Relaxed structures from a DFT study of SiH2Cl2 adsorbed on bare C54-TiSi2(001)

They can include metastable forms and reference structures, such as a clean host or a free molecule. Learned potentials proposed many of the starting structures, and made any amorphous part.

A slab (2 Cl, 2 H, 65 Si and 32 Ti atoms), relaxed in r2SCAN+rVV10 with the first 48 atoms held:
101
Lattice="12.5473 0 0 -1.763 12.492 0 0 0 27" pbc="T T F"
Si 4.962 0.254 5
Ti 2.242 0.781 5
Si 12.07 1.307 5
Si 9.447 1.816 5
Ti 6.727 2.342 5
Si 4.008 2.869 5
Si 1.384 3.377 5
Ti 11.212 3.904 5
Si 8.493 4.43 5
Si 5.869 4.939 5
Ti 3.15 5.465 5
Si 0.43 5.992 5
Si 10.354 6.5 5
Ti 7.635 7.027 5
Si 4.915 7.553 5
Si 2.292 8.062 5
Ti -0.428 8.588 5
Si 9.4 9.115 5
Si 6.776 9.623 5
Ti 4.057 10.15 5
Si 1.337 10.676 5
Si -1.286 11.184 5
Ti 8.542 11.711 5
Si 5.822 12.238 5
Ti 0 0 7.127
Si 9.828 0.527 7.127
Si 7.204 1.035 7.127
Ti 4.485 1.562 7.127
Si 1.765 2.088 7.127
Si 11.689 2.596 7.127
Ti 8.97 3.123 7.127
Si 6.25 3.65 7.127
Si 3.627 4.158 7.127
Ti 0.907 4.684 7.127
Si 10.735 5.211 7.127
Si 8.112 5.719 7.127
Ti 5.392 6.246 7.127
Si 2.673 6.773 7.127
Si 0.049 7.281 7.127
Ti 9.877 7.808 7.127
Si 7.157 8.334 7.127
Si 4.534 8.842 7.127
Ti 1.815 9.369 7.127
Si -0.905 9.896 7.127
Si 9.019 10.404 7.127
Ti 6.299 10.931 7.127
Si 3.58 11.457 7.127
Si 0.956 11.965 7.127
Si 3.574 0.513 9.242
Si 0.917 1.023 9.248
Si 1.841 5.748 9.239
Ti 11.66 6.27 9.235
Ti 8.1 9.357 9.223
Si 5.388 2.596 9.276
Ti 2.673 3.125 9.321
Si -0.032 3.723 9.279
Ti 7.186 4.669 9.34
Si 4.474 5.208 9.292
Si 8.927 6.823 9.283
Si 6.316 7.277 9.252
Ti 3.603 7.807 9.269
Si 0.881 8.322 9.254
Si 10.824 8.826 9.283
Si 5.383 9.868 9.253
Si 2.755 10.379 9.259
Ti 0.039 10.924 9.304
Si 9.862 11.442 9.259
Si 7.237 11.911 9.326
Ti 4.51 12.471 9.29
Ti 10.772 1.578 9.376
Si 8.1 2.058 9.372
Si 9.872 4.164 9.358
Si 3.151 1.613 11.346
Ti 0.512 2.37 11.328
Si 2.116 4.591 11.326
Si 6.655 6.122 11.338
Si 5.004 11.028 11.336
Si 11.248 0.084 11.371
Si 5.657 1.344 11.361
Si 7.38 3.148 11.446
Ti 9.437 5.594 11.439
Si 4.073 6.446 11.372
Ti 1.398 7.044 11.405
Si 11.245 7.533 11.412
Si 8.521 8.146 11.415
Ti 5.807 8.556 11.405
Si 3.111 9.182 11.379
Si 0.533 9.499 11.37
Ti 10.368 10.13 11.405
Si 7.655 10.507 11.439
Ti 2.251 11.677 11.367
Si -0.509 12.348 11.387
Si -0.416 5.089 11.457
Ti 8.466 0.607 11.588
Si 10.631 3.175 11.578
Ti 4.836 3.884 11.559
Si 8.939 3.555 13.1
H 8.906 5.141 13.243
Cl 4.806 3.89 13.827
Cl 8.448 0.444 13.856
H 8.889 3.188 14.527

A slab (2 Cl, 2 H, 65 Si and 32 Ti atoms), relaxed in r2SCAN+rVV10 with the first 48 atoms held:
101
Lattice="12.5473 0 0 -1.763 12.492 0 0 0 27" pbc="T T F"
Si 4.962 0.254 5
Ti 2.242 0.781 5
Si 12.07 1.307 5
Si 9.447 1.816 5
Ti 6.727 2.342 5
Si 4.008 2.869 5
Si 1.384 3.377 5
Ti 11.212 3.904 5
Si 8.493 4.43 5
Si 5.869 4.939 5
Ti 3.15 5.465 5
Si 0.43 5.992 5
Si 10.354 6.5 5
Ti 7.635 7.027 5
Si 4.915 7.553 5
Si 2.292 8.062 5
Ti -0.428 8.588 5
Si 9.4 9.115 5
Si 6.776 9.623 5
Ti 4.057 10.15 5
Si 1.337 10.676 5
Si -1.286 11.184 5
Ti 8.542 11.711 5
Si 5.822 12.238 5
Ti 0 0 7.127
Si 9.828 0.527 7.127
Si 7.204 1.035 7.127
Ti 4.485 1.562 7.127
Si 1.765 2.088 7.127
Si 11.689 2.596 7.127
Ti 8.97 3.123 7.127
Si 6.25 3.65 7.127
Si 3.627 4.158 7.127
Ti 0.907 4.684 7.127
Si 10.735 5.211 7.127
Si 8.112 5.719 7.127
Ti 5.392 6.246 7.127
Si 2.673 6.773 7.127
Si 0.049 7.281 7.127
Ti 9.877 7.808 7.127
Si 7.157 8.334 7.127
Si 4.534 8.842 7.127
Ti 1.815 9.369 7.127
Si -0.905 9.896 7.127
Si 9.019 10.404 7.127
Ti 6.299 10.931 7.127
Si 3.58 11.457 7.127
Si 0.956 11.965 7.127
Si 5.398 2.617 9.249
Ti 3.593 7.811 9.242
Si 10.799 8.855 9.244
Si 5.395 9.852 9.243
Ti 0.041 10.921 9.233
Si 3.573 0.506 9.255
Si 0.93 0.983 9.336
Ti 10.768 1.557 9.339
Si 8.049 2.077 9.306
Si -0.02 3.632 9.272
Si 9.895 4.159 9.302
Ti 7.175 4.686 9.279
Si 4.452 5.263 9.28
Si 1.817 5.758 9.251
Ti -0.876 6.251 9.295
Si 8.953 6.757 9.292
Si 6.33 7.274 9.262
Si 0.876 8.368 9.279
Ti 8.095 9.366 9.272
Si 2.762 10.361 9.28
Si 9.853 11.467 9.273
Si 7.23 11.975 9.314
Ti 2.696 3.131 9.352
Ti 4.498 12.487 9.352
Si -0.413 4.804 11.335
Si 11.14 7.694 11.33
Si 5.04 10.962 11.332
Si 5.659 1.506 11.357
Si 3.123 1.574 11.401
Si 7.661 3.313 11.376
Ti 4.866 3.94 11.368
Si 2.168 4.655 11.378
Si 6.626 6.04 11.353
Si 4.018 6.583 11.437
Ti 1.309 7.076 11.398
Si 8.571 8.001 11.375
Ti 5.892 8.564 11.412
Si 3.16 9.029 11.436
Si 0.482 9.688 11.406
Ti 10.294 10.136 11.385
Si 7.618 10.711 11.402
Ti 2.326 11.671 11.371
Si 11.195 0.185 11.518
Ti 0.5 2.354 11.469
Si 10.266 2.884 11.512
Si -0.448 12.067 11.452
Ti 8.461 0.774 11.605
Ti 9.427 5.455 11.584
Si 11.203 1.696 13.262
H 0.191 2.216 13.372
Cl 7.994 0.605 13.833
Cl 9.53 5.444 13.845
H 10.919 1.583 14.715

A slab (2 Cl, 2 H, 65 Si and 32 Ti atoms), relaxed in rev-vdW-DF2 with the first 48 atoms held:
101
Lattice="12.6175 0 0 -1.7729 12.5619 0 0 0 27.1512" pbc="T T F"
Si 4.99 0.255 5.028
Ti 2.255 0.785 5.028
Si 12.138 1.314 5.028
Si 9.5 1.826 5.028
Ti 6.765 2.355 5.028
Si 4.03 2.885 5.028
Si 1.392 3.396 5.028
Ti 11.275 3.926 5.028
Si 8.541 4.455 5.028
Si 5.902 4.967 5.028
Ti 3.168 5.496 5.028
Si 0.432 6.026 5.028
Si 10.412 6.536 5.028
Ti 7.678 7.066 5.028
Si 4.942 7.595 5.028
Si 2.305 8.107 5.028
Ti -0.43 8.636 5.028
Si 9.453 9.166 5.028
Si 6.814 9.677 5.028
Ti 4.08 10.207 5.028
Si 1.344 10.736 5.028
Si -1.293 11.247 5.028
Ti 8.59 11.777 5.028
Si 5.855 12.306 5.028
Ti 0 0 7.167
Si 9.883 0.53 7.167
Si 7.244 1.041 7.167
Ti 4.51 1.571 7.167
Si 1.775 2.1 7.167
Si 11.755 2.611 7.167
Ti 9.02 3.141 7.167
Si 6.285 3.67 7.167
Si 3.647 4.181 7.167
Ti 0.912 4.71 7.167
Si 10.795 5.24 7.167
Si 8.157 5.751 7.167
Ti 5.422 6.281 7.167
Si 2.688 6.811 7.167
Si 0.049 7.322 7.167
Ti 9.932 7.852 7.167
Si 7.197 8.381 7.167
Si 4.559 8.892 7.167
Ti 1.825 9.421 7.167
Si -0.91 9.951 7.167
Si 9.069 10.462 7.167
Ti 6.334 10.992 7.167
Si 3.6 11.521 7.167
Si 0.961 12.032 7.167
Si 3.615 0.497 9.304
Si 8.068 2.154 9.335
Si 5.414 2.631 9.347
Ti 2.709 3.142 9.341
Si 9.963 4.175 9.311
Ti 7.215 4.721 9.295
Si 1.815 5.787 9.3
Ti 11.72 6.29 9.34
Si 8.996 6.803 9.31
Si 6.355 7.281 9.345
Ti 3.629 7.846 9.299
Si 0.883 8.416 9.335
Si 10.847 8.905 9.31
Si 5.428 9.921 9.314
Si 2.77 10.411 9.334
Ti 0.023 10.983 9.288
Si 9.914 11.539 9.323
Si 7.255 12.058 9.319
Ti 6.32 0.001 9.382
Si 0.953 1.014 9.385
Ti 10.811 1.58 9.371
Si -0.006 3.665 9.369
Si 4.47 5.263 9.368
Ti 8.128 9.427 9.383
Ti 8.502 0.832 11.435
Si 3.192 1.65 11.428
Si 10.249 2.992 11.445
Si 2.177 4.603 11.414
Ti 9.507 5.498 11.449
Si 11.214 7.715 11.431
Si 8.645 7.964 11.443
Ti 10.369 10.217 11.442
Si 5.062 11.069 11.448
Ti 2.341 11.733 11.444
Si 11.51 0.214 11.469
Si 5.744 1.43 11.471
Si 7.619 3.481 11.505
Ti 4.892 3.94 11.549
Si -0.379 4.917 11.477
Si 6.749 5.934 11.51
Si 4.01 6.603 11.52
Ti 1.29 7.089 11.463
Ti 5.912 8.591 11.454
Si 3.155 9.071 11.501
Si 0.487 9.738 11.482
Si 7.636 10.934 11.463
Ti 0.709 2.434 11.604
Si -0.306 12.147 11.554
H 3.916 3.575 13.222
H 0.729 2.5 13.46
Si 2.358 3.049 13.488
Cl 2.988 1.531 14.832
Cl 1.921 4.663 14.799

A slab (2 Cl, 2 H, 65 Si and 32 Ti atoms), relaxed in vdW-DF2 with the first 48 atoms held:
101
Lattice="12.8861 0 0 -1.8106 12.8293 0 0 0 27.729" pbc="T T F"
Si 5.096 0.261 5.135
Ti 2.303 0.802 5.135
Si 12.396 1.342 5.135
Si 9.702 1.865 5.135
Ti 6.909 2.405 5.135
Si 4.116 2.946 5.135
Si 1.421 3.468 5.135
Ti 11.515 4.009 5.135
Si 8.722 4.55 5.135
Si 6.028 5.072 5.135
Ti 3.235 5.613 5.135
Si 0.442 6.154 5.135
Si 10.634 6.676 5.135
Ti 7.841 7.217 5.135
Si 5.048 7.757 5.135
Si 2.354 8.28 5.135
Ti -0.44 8.82 5.135
Si 9.654 9.361 5.135
Si 6.959 9.883 5.135
Ti 4.166 10.424 5.135
Si 1.373 10.964 5.135
Si -1.321 11.486 5.135
Ti 8.773 12.027 5.135
Si 5.979 12.568 5.135
Ti 0 0 7.319
Si 10.093 0.541 7.319
Si 7.399 1.063 7.319
Ti 4.606 1.604 7.319
Si 1.813 2.144 7.319
Si 12.005 2.666 7.319
Ti 9.212 3.207 7.319
Si 6.419 3.749 7.319
Si 3.725 4.27 7.319
Ti 0.931 4.811 7.319
Si 11.025 5.352 7.319
Si 8.331 5.873 7.319
Ti 5.538 6.415 7.319
Si 2.745 6.956 7.319
Si 0.05 7.478 7.319
Ti 10.144 8.019 7.319
Si 7.35 8.559 7.319
Si 4.656 9.081 7.319
Ti 1.864 9.622 7.319
Si -0.929 10.163 7.319
Si 9.262 10.685 7.319
Ti 6.469 11.226 7.319
Si 3.677 11.766 7.319
Si 0.982 12.288 7.319
Si 1.815 5.901 9.447
Si 3.664 0.549 9.454
Ti 11.031 1.612 9.514
Si 8.194 2.216 9.502
Ti 2.79 3.196 9.496
Si 10.178 4.222 9.484
Si 4.593 5.378 9.517
Ti -0.908 6.434 9.51
Si 9.159 7.01 9.532
Si 6.548 7.4 9.506
Ti 3.703 8.023 9.515
Si 11.068 9.081 9.463
Si 5.669 10.115 9.495
Si 2.718 10.696 9.475
Si 10.225 11.771 9.475
Si 7.28 12.336 9.5
Si 0.903 1.079 9.596
Si 5.587 2.619 9.551
Si 0.039 3.722 9.558
Ti 7.383 4.808 9.558
Si 0.98 8.616 9.554
Ti 8.314 9.634 9.623
Ti 0.019 11.232 9.564
Ti 4.623 12.814 9.614
Si 4.164 10.279 11.377
Si 8.791 12.183 11.396
Si 2.254 4.698 11.523
Ti 8.602 0.903 11.638
Si 3.126 1.58 11.612
Ti 9.831 5.63 11.551
Ti 1.285 7.137 11.635
Si 11.634 8.037 11.602
Ti 6.15 8.708 11.635
Ti 10.696 10.433 11.613
Ti 2.245 12.028 11.622
Si 10.777 3.08 11.664
Si 8.284 3.484 11.728
Ti 4.881 3.962 11.658
Si -0.38 5.025 11.655
Si 3.976 6.586 11.656
Si 0.761 9.744 11.727
Si -0.705 12.718 11.732
Si 5.619 1.466 11.8
Si 6.439 6.109 11.754
Ti 0.793 2.6 11.909
Si 9.172 8.122 11.868
Si 8.155 10.104 12.547
Si 4.788 12.325 12.566
H 3.974 3.695 13.487
H 0.774 2.804 13.756
Si 2.45 3.263 13.81
Cl 2.036 5.001 15.014
Cl 2.982 1.758 15.228

A slab (2 Cl, 2 H, 65 Si and 32 Ti atoms), relaxed in optB88-vdW with the first 48 atoms held:
101
Lattice="12.6778 0 0 -1.7814 12.6219 0 0 0 27.2808" pbc="T T F"
Si 5.014 0.257 5.052
Ti 2.265 0.789 5.052
Si 12.195 1.321 5.052
Si 9.545 1.835 5.052
Ti 6.797 2.366 5.052
Si 4.05 2.899 5.052
Si 1.398 3.412 5.052
Ti 11.329 3.945 5.052
Si 8.581 4.476 5.052
Si 5.93 4.99 5.052
Ti 3.183 5.522 5.052
Si 0.434 6.054 5.052
Si 10.462 6.568 5.052
Ti 7.714 7.1 5.052
Si 4.966 7.632 5.052
Si 2.316 8.146 5.052
Ti -0.433 8.677 5.052
Si 9.498 9.21 5.052
Si 6.847 9.723 5.052
Ti 4.099 10.256 5.052
Si 1.351 10.787 5.052
Si -1.299 11.3 5.052
Ti 8.631 11.833 5.052
Si 5.883 12.365 5.052
Ti 0 0 7.201
Si 9.93 0.532 7.201
Si 7.279 1.046 7.201
Ti 4.532 1.578 7.201
Si 1.783 2.11 7.201
Si 11.811 2.623 7.201
Ti 9.063 3.156 7.201
Si 6.315 3.688 7.201
Si 3.665 4.201 7.201
Ti 0.916 4.733 7.201
Si 10.847 5.265 7.201
Si 8.196 5.779 7.201
Ti 5.448 6.311 7.201
Si 2.701 6.843 7.201
Si 0.049 7.357 7.201
Ti 9.98 7.889 7.201
Si 7.231 8.421 7.201
Si 4.581 8.934 7.201
Ti 1.834 9.466 7.201
Si -0.914 9.999 7.201
Si 9.113 10.512 7.201
Ti 6.364 11.045 7.201
Si 3.617 11.576 7.201
Si 0.966 12.089 7.201
Ti 6.346 0.002 9.335
Si 3.609 0.523 9.336
Si 1.826 5.799 9.329
Ti 11.767 6.326 9.321
Si 0.894 8.43 9.34
Ti 8.16 9.466 9.334
Si 2.764 10.517 9.346
Si 9.984 11.547 9.347
Si 0.914 1.068 9.41
Si 8.148 2.091 9.357
Si 5.475 2.566 9.398
Ti 2.732 3.162 9.377
Si -0.02 3.735 9.441
Si 9.989 4.221 9.352
Ti 7.26 4.74 9.44
Si 4.544 5.242 9.376
Si 9.018 6.896 9.377
Si 6.36 7.387 9.36
Ti 3.647 7.889 9.414
Si 10.908 8.897 9.379
Si 5.421 10.051 9.393
Ti 0.008 11.045 9.387
Si 7.315 12.049 9.386
Ti 10.865 1.588 9.455
Si 11.384 0.026 11.498
Ti 8.67 0.763 11.483
Si 3.191 1.704 11.456
Si 10.385 3.14 11.512
Si 7.78 3.223 11.498
Ti 4.989 3.871 11.539
Si 2.188 4.614 11.452
Ti 9.459 5.568 11.473
Si 6.701 6.246 11.508
Si 4.116 6.369 11.514
Ti 1.402 7.12 11.466
Si 11.324 7.558 11.533
Ti 5.834 8.715 11.496
Si 3.118 9.358 11.477
Si 0.557 9.607 11.471
Ti 10.511 10.227 11.491
Ti 2.235 11.825 11.483
Si -0.468 12.474 11.515
Si 5.83 1.212 11.576
Si -0.429 5.18 11.59
Si 8.637 8.254 11.569
Si 7.716 10.656 11.586
Si 4.988 11.469 11.591
Ti 0.695 2.504 11.666
H 3.939 3.565 13.217
H 0.751 2.557 13.523
Si 2.387 3.056 13.536
Cl 3.003 1.504 14.856
Cl 2.02 4.662 14.883

The free adsorbate (2 Cl, 2 H and 1 Si atoms), relaxed in optB88-vdW:
5
pbc="F F F"
Si 0.127 0.063 -0.031
H 1.301 -0.67 -0.543
H 0.379 1.508 0.133
Cl -0.383 -0.721 1.798
Cl -1.423 -0.181 -1.357

A slab (2 Cl, 2 H, 65 Si and 32 Ti atoms), relaxed in rev-vdW-DF2 with the first 48 atoms held:
101
Lattice="12.6175 0 0 -1.7729 12.5619 0 0 0 27.1512" pbc="T T F"
Si 4.99 0.255 5.028
Ti 2.255 0.785 5.028
Si 12.138 1.314 5.028
Si 9.5 1.826 5.028
Ti 6.765 2.355 5.028
Si 4.03 2.885 5.028
Si 1.392 3.396 5.028
Ti 11.275 3.926 5.028
Si 8.541 4.455 5.028
Si 5.902 4.967 5.028
Ti 3.168 5.496 5.028
Si 0.432 6.026 5.028
Si 10.412 6.536 5.028
Ti 7.678 7.066 5.028
Si 4.942 7.595 5.028
Si 2.305 8.107 5.028
Ti -0.43 8.636 5.028
Si 9.453 9.166 5.028
Si 6.814 9.677 5.028
Ti 4.08 10.207 5.028
Si 1.344 10.736 5.028
Si -1.293 11.247 5.028
Ti 8.59 11.777 5.028
Si 5.855 12.306 5.028
Ti 0 0 7.167
Si 9.883 0.53 7.167
Si 7.244 1.041 7.167
Ti 4.51 1.571 7.167
Si 1.775 2.1 7.167
Si 11.755 2.611 7.167
Ti 9.02 3.141 7.167
Si 6.285 3.67 7.167
Si 3.647 4.181 7.167
Ti 0.912 4.71 7.167
Si 10.795 5.24 7.167
Si 8.157 5.751 7.167
Ti 5.422 6.281 7.167
Si 2.688 6.811 7.167
Si 0.049 7.322 7.167
Ti 9.932 7.852 7.167
Si 7.197 8.381 7.167
Si 4.559 8.892 7.167
Ti 1.825 9.421 7.167
Si -0.91 9.951 7.167
Si 9.069 10.462 7.167
Ti 6.334 10.992 7.167
Si 3.6 11.521 7.167
Si 0.961 12.032 7.167
Si 3.589 0.522 9.304
Si 5.429 2.62 9.298
Si -0.017 3.654 9.324
Ti 7.218 4.711 9.335
Si 4.487 5.273 9.314
Si 1.822 5.774 9.306
Ti -0.881 6.287 9.341
Si 6.353 7.317 9.308
Ti 3.611 7.854 9.32
Si 0.887 8.414 9.324
Si 10.852 8.898 9.3
Ti 8.136 9.419 9.309
Si 5.429 9.921 9.297
Si 2.764 10.44 9.318
Ti 0.036 10.988 9.289
Si 9.912 11.53 9.321
Si 0.924 0.996 9.385
Ti 10.826 1.565 9.395
Si 8.104 2.085 9.356
Ti 2.711 3.15 9.391
Si 9.94 4.186 9.35
Si 9.005 6.814 9.357
Si 7.269 12.031 9.372
Ti 4.523 12.558 9.394
Si 5.698 1.491 11.421
Si 7.701 3.316 11.443
Ti 4.92 3.949 11.416
Si -0.439 4.839 11.401
Si 6.697 6.094 11.414
Ti 1.329 7.108 11.44
Si 11.201 7.711 11.403
Ti 10.365 10.192 11.442
Si 5.062 11.043 11.402
Ti 2.318 11.758 11.42
Si 3.135 1.623 11.458
Ti 0.5 2.376 11.521
Si 2.176 4.65 11.451
Si 4.081 6.508 11.462
Si 8.597 8.109 11.464
Ti 5.898 8.614 11.455
Si 3.112 9.175 11.469
Si 0.485 9.729 11.467
Si 7.679 10.722 11.483
Si -0.469 12.158 11.514
Si 11.259 0.183 11.586
Ti 8.512 0.769 11.647
Si 10.307 2.904 11.58
Ti 9.468 5.492 11.63
Si 11.272 1.712 13.335
H 0.193 2.248 13.433
Cl 8.044 0.593 13.878
Cl 9.543 5.468 13.897
H 10.993 1.597 14.8

A slab (2 Cl, 2 H, 65 Si and 32 Ti atoms), relaxed in vdW-DF2 with the first 48 atoms held:
101
Lattice="12.8861 0 0 -1.8106 12.8293 0 0 0 27.729" pbc="T T F"
Si 5.096 0.261 5.135
Ti 2.303 0.802 5.135
Si 12.396 1.342 5.135
Si 9.702 1.865 5.135
Ti 6.909 2.405 5.135
Si 4.116 2.946 5.135
Si 1.421 3.468 5.135
Ti 11.515 4.009 5.135
Si 8.722 4.55 5.135
Si 6.028 5.072 5.135
Ti 3.235 5.613 5.135
Si 0.442 6.154 5.135
Si 10.634 6.676 5.135
Ti 7.841 7.217 5.135
Si 5.048 7.757 5.135
Si 2.354 8.28 5.135
Ti -0.44 8.82 5.135
Si 9.654 9.361 5.135
Si 6.959 9.883 5.135
Ti 4.166 10.424 5.135
Si 1.373 10.964 5.135
Si -1.321 11.486 5.135
Ti 8.773 12.027 5.135
Si 5.979 12.568 5.135
Ti 0 0 7.319
Si 10.093 0.541 7.319
Si 7.399 1.063 7.319
Ti 4.606 1.604 7.319
Si 1.813 2.144 7.319
Si 12.005 2.666 7.319
Ti 9.212 3.207 7.319
Si 6.419 3.749 7.319
Si 3.725 4.27 7.319
Ti 0.931 4.811 7.319
Si 11.025 5.352 7.319
Si 8.331 5.873 7.319
Ti 5.538 6.415 7.319
Si 2.745 6.956 7.319
Si 0.05 7.478 7.319
Ti 10.144 8.019 7.319
Si 7.35 8.559 7.319
Si 4.656 9.081 7.319
Ti 1.864 9.622 7.319
Si -0.929 10.163 7.319
Si 9.262 10.685 7.319
Ti 6.469 11.226 7.319
Si 3.677 11.766 7.319
Si 0.982 12.288 7.319
Ti 6.427 -0.001 9.531
Si 3.61 0.611 9.499
Si 0.934 1.06 9.488
Si 8.317 2.106 9.536
Si 5.575 2.622 9.468
Ti 2.776 3.255 9.54
Si 0.013 3.701 9.474
Si 10.154 4.246 9.536
Ti 7.397 4.792 9.509
Si 4.588 5.403 9.494
Si 1.918 5.87 9.512
Ti -0.865 6.382 9.534
Si 9.262 6.908 9.518
Si 6.494 7.439 9.487
Si 11.104 9.034 9.471
Ti 8.329 9.603 9.528
Si 5.64 10.111 9.494
Si 2.687 10.743 9.468
Si 10.151 11.807 9.518
Ti 11.058 1.575 9.566
Ti 3.697 8.034 9.611
Si 0.947 8.614 9.55
Ti 0.02 11.211 9.57
Si 7.351 12.301 9.605
Si 4.167 10.537 11.386
Si 5.856 1.446 11.617
Ti 0.606 2.374 11.632
Si 7.889 3.34 11.612
Ti 5.15 3.991 11.555
Si -0.432 4.809 11.597
Si 6.981 6.259 11.606
Ti 1.358 7.21 11.625
Si 11.448 7.877 11.616
Si 8.925 8.105 11.64
Ti 10.494 10.356 11.55
Ti 2.139 12.121 11.606
Si 3.387 1.867 11.716
Si 2.158 4.7 11.719
Ti 6.136 8.78 11.674
Si 7.653 11.057 11.712
Si 11.366 0.034 11.807
Si 10.646 2.869 11.844
Ti 9.736 5.549 11.845
Si 4.44 6.46 11.775
Ti 8.731 0.851 11.889
Si 0.374 9.626 11.902
Si -0.366 11.781 12.253
Si 3.521 8.473 12.506
Si 11.685 1.603 13.536
H 0.338 2.039 13.565
Cl 8.198 0.639 14.136
Cl 9.799 5.513 14.163
H 11.449 1.467 14.997

A slab (2 Cl, 2 H, 65 Si and 32 Ti atoms), relaxed in optB88-vdW with the first 48 atoms held:
101
Lattice="12.6778 0 0 -1.7814 12.6219 0 0 0 27.2808" pbc="T T F"
Si 5.014 0.257 5.052
Ti 2.265 0.789 5.052
Si 12.195 1.321 5.052
Si 9.545 1.835 5.052
Ti 6.797 2.366 5.052
Si 4.05 2.899 5.052
Si 1.398 3.412 5.052
Ti 11.329 3.945 5.052
Si 8.581 4.476 5.052
Si 5.93 4.99 5.052
Ti 3.183 5.522 5.052
Si 0.434 6.054 5.052
Si 10.462 6.568 5.052
Ti 7.714 7.1 5.052
Si 4.966 7.632 5.052
Si 2.316 8.146 5.052
Ti -0.433 8.677 5.052
Si 9.498 9.21 5.052
Si 6.847 9.723 5.052
Ti 4.099 10.256 5.052
Si 1.351 10.787 5.052
Si -1.299 11.3 5.052
Ti 8.631 11.833 5.052
Si 5.883 12.365 5.052
Ti 0 0 7.201
Si 9.93 0.532 7.201
Si 7.279 1.046 7.201
Ti 4.532 1.578 7.201
Si 1.783 2.11 7.201
Si 11.811 2.623 7.201
Ti 9.063 3.156 7.201
Si 6.315 3.688 7.201
Si 3.665 4.201 7.201
Ti 0.916 4.733 7.201
Si 10.847 5.265 7.201
Si 8.196 5.779 7.201
Ti 5.448 6.311 7.201
Si 2.701 6.843 7.201
Si 0.049 7.357 7.201
Ti 9.98 7.889 7.201
Si 7.231 8.421 7.201
Si 4.581 8.934 7.201
Ti 1.834 9.466 7.201
Si -0.914 9.999 7.201
Si 9.113 10.512 7.201
Ti 6.364 11.045 7.201
Si 3.617 11.576 7.201
Si 0.966 12.089 7.201
Si 3.614 0.518 9.348
Si 5.447 2.637 9.343
Si 1.828 5.808 9.345
Si 6.387 7.344 9.35
Ti 3.63 7.893 9.332
Si 10.902 8.935 9.338
Si 5.46 9.969 9.335
Ti 0.039 11.034 9.32
Si 0.93 0.986 9.428
Ti 10.882 1.571 9.434
Si 8.138 2.095 9.395
Ti 2.727 3.165 9.444
Si -0.007 3.669 9.36
Si 9.991 4.199 9.389
Ti 7.252 4.732 9.377
Si 4.506 5.319 9.364
Ti -0.881 6.314 9.392
Si 9.057 6.823 9.382
Si 0.895 8.461 9.369
Ti 8.179 9.463 9.373
Si 2.78 10.467 9.37
Si 9.963 11.588 9.355
Si 7.291 12.11 9.4
Ti 4.537 12.621 9.447
Si -0.422 4.834 11.445
Si 5.704 1.526 11.482
Si 3.149 1.587 11.52
Ti 0.524 2.384 11.547
Si 7.751 3.326 11.484
Ti 4.921 3.987 11.452
Si 2.185 4.701 11.498
Si 6.692 6.115 11.464
Ti 1.323 7.148 11.479
Si 11.271 7.781 11.454
Si 8.682 8.053 11.48
Ti 5.963 8.66 11.49
Si 0.477 9.802 11.532
Ti 10.386 10.242 11.46
Si 7.675 10.859 11.502
Si 5.075 11.075 11.452
Ti 2.347 11.795 11.455
Si 11.307 0.183 11.641
Si 10.366 2.902 11.635
Si 4.073 6.648 11.55
Si 3.196 9.111 11.561
Si -0.466 12.169 11.576
Ti 8.536 0.778 11.696
Ti 9.53 5.5 11.67
Si 11.347 1.717 13.384
H 0.198 2.243 13.462
Cl 8.089 0.613 13.939
Cl 9.612 5.474 13.944
H 11.076 1.604 14.844

A slab (64 Si and 32 Ti atoms), relaxed in vdW-DF2 with the first 48 atoms held:
96
Lattice="12.8861 0 0 -1.8106 12.8293 0 0 0 27.729" pbc="T T F"
Si 5.096 0.261 5.135
Ti 2.303 0.802 5.135
Si 12.396 1.342 5.135
Si 9.702 1.865 5.135
Ti 6.909 2.405 5.135
Si 4.116 2.946 5.135
Si 1.421 3.468 5.135
Ti 11.515 4.009 5.135
Si 8.722 4.55 5.135
Si 6.028 5.072 5.135
Ti 3.235 5.613 5.135
Si 0.442 6.154 5.135
Si 10.634 6.676 5.135
Ti 7.841 7.217 5.135
Si 5.048 7.757 5.135
Si 2.354 8.28 5.135
Ti -0.44 8.82 5.135
Si 9.654 9.361 5.135
Si 6.959 9.883 5.135
Ti 4.166 10.424 5.135
Si 1.373 10.964 5.135
Si -1.321 11.486 5.135
Ti 8.773 12.027 5.135
Si 5.979 12.568 5.135
Ti 0 0 7.319
Si 10.093 0.541 7.319
Si 7.399 1.063 7.319
Ti 4.606 1.604 7.319
Si 1.813 2.144 7.319
Si 12.005 2.666 7.319
Ti 9.212 3.207 7.319
Si 6.419 3.749 7.319
Si 3.725 4.27 7.319
Ti 0.931 4.811 7.319
Si 11.025 5.352 7.319
Si 8.331 5.873 7.319
Ti 5.538 6.415 7.319
Si 2.745 6.956 7.319
Si 0.05 7.478 7.319
Ti 10.144 8.019 7.319
Si 7.35 8.559 7.319
Si 4.656 9.081 7.319
Ti 1.864 9.622 7.319
Si -0.929 10.163 7.319
Si 9.262 10.685 7.319
Ti 6.469 11.226 7.319
Si 3.677 11.766 7.319
Si 0.982 12.288 7.319
Si 3.675 0.541 9.461
Ti 11.05 1.6 9.52
Si 8.189 2.218 9.505
Si 5.584 2.612 9.539
Ti 2.761 3.194 9.53
Si 0.026 3.757 9.481
Si 10.155 4.223 9.492
Si 4.599 5.399 9.493
Si 1.838 5.868 9.478
Ti -0.897 6.428 9.529
Si 9.168 7.011 9.537
Si 6.559 7.399 9.507
Ti 3.698 8.022 9.518
Si 11.075 9.081 9.46
Si 5.663 10.118 9.498
Si 2.728 10.696 9.476
Si 10.21 11.754 9.474
Si 7.275 12.331 9.497
Si 0.88 1.003 9.556
Ti 7.377 4.809 9.563
Si 0.983 8.621 9.555
Ti 8.316 9.635 9.627
Ti 0.025 11.227 9.58
Ti 4.622 12.814 9.627
Si 4.175 10.3 11.391
Si 8.764 12.153 11.394
Ti 8.607 0.91 11.63
Si 3.107 1.567 11.61
Ti 0.568 2.485 11.614
Ti 4.886 3.988 11.558
Si 2.232 4.674 11.627
Si -0.364 4.957 11.63
Ti 9.858 5.633 11.556
Ti 1.306 7.143 11.611
Si 11.645 8.054 11.606
Ti 6.137 8.706 11.63
Ti 10.679 10.42 11.614
Ti 2.257 12.029 11.617
Si 10.748 3.033 11.668
Si 4.015 6.594 11.663
Si 0.786 9.74 11.747
Si -0.741 12.715 11.746
Si 8.306 3.497 11.764
Si 6.457 6.114 11.764
Si 5.574 1.511 11.878
Si 9.179 8.112 11.88
Si 8.149 10.085 12.564
Si 4.784 12.365 12.567
